Relaxed point defects in ZrSTe (P-3m1)

Each is one defect in a periodic cell, named by the atoms that it adds and removes. Nearby atoms may have rearranged, and its site needn't be the most stable one. Unless it was free, the lattice is the bulk crystal's, which may come from another functional.

One S vacancy (S17Te18Zr18, net moment 2 μB), relaxed in r2SCAN+rVV10:
53
Lattice="-11.4068 0 0 5.7034 -9.8786 0 17.1102 -9.8786 12.7518" pbc="T T T"
Zr -1.906 -9.876 0.031
Zr 1.906 -9.876 0.031
Zr 0 -6.587 0.046
Zr -5.703 -3.298 0.031
Zr -1.903 -3.292 0.046
Zr 1.903 -3.292 0.046
S 0 -10.976 1.42
S -1.922 -7.653 1.405
S 1.922 -7.653 1.405
S -3.787 -4.423 1.405
S 0 -4.39 1.434
S 3.787 -4.423 1.405
S -1.865 -1.095 1.405
S 1.865 -1.095 1.405
Te 1.906 -12.076 4.508
Te 5.703 -12.07 4.522
Te 9.501 -12.076 4.508
Te 0 -8.776 4.508
Te 3.813 -8.775 4.515
Te 7.594 -8.775 4.515
Te -1.904 -5.49 4.522
Te 1.904 -5.49 4.522
Te 5.703 -5.5 4.515
Zr 3.801 -13.171 6.376
Zr 7.606 -13.171 6.376
Zr 11.407 -13.168 6.363
Zr 1.899 -9.88 6.363
Zr 5.703 -9.882 6.39
Zr 9.508 -9.88 6.363
Zr 0 -6.587 6.376
Zr 3.799 -6.584 6.39
Zr 7.607 -6.584 6.39
Te 5.703 -14.269 8.225
Te 9.514 -14.262 8.238
Te 13.3 -14.262 8.238
Te 3.792 -10.973 8.238
Te 7.615 -10.973 8.238
Te 11.407 -10.976 8.227
Te 1.899 -7.694 8.238
Te 5.703 -7.683 8.249
Te 9.508 -7.694 8.238
S 15.333 -15.295 11.248
S 18.887 -15.295 11.248
S 17.11 -12.217 11.248
S 17.11 -18.675 11.394
S 9.519 -12.066 11.394
S 13.295 -12.066 11.394
S 13.217 -18.607 11.526
S 21.003 -18.607 11.526
S 11.407 -15.471 11.526
Zr 13.609 -16.291 12.602
Zr 20.612 -16.291 12.602
Zr 17.11 -10.226 12.602
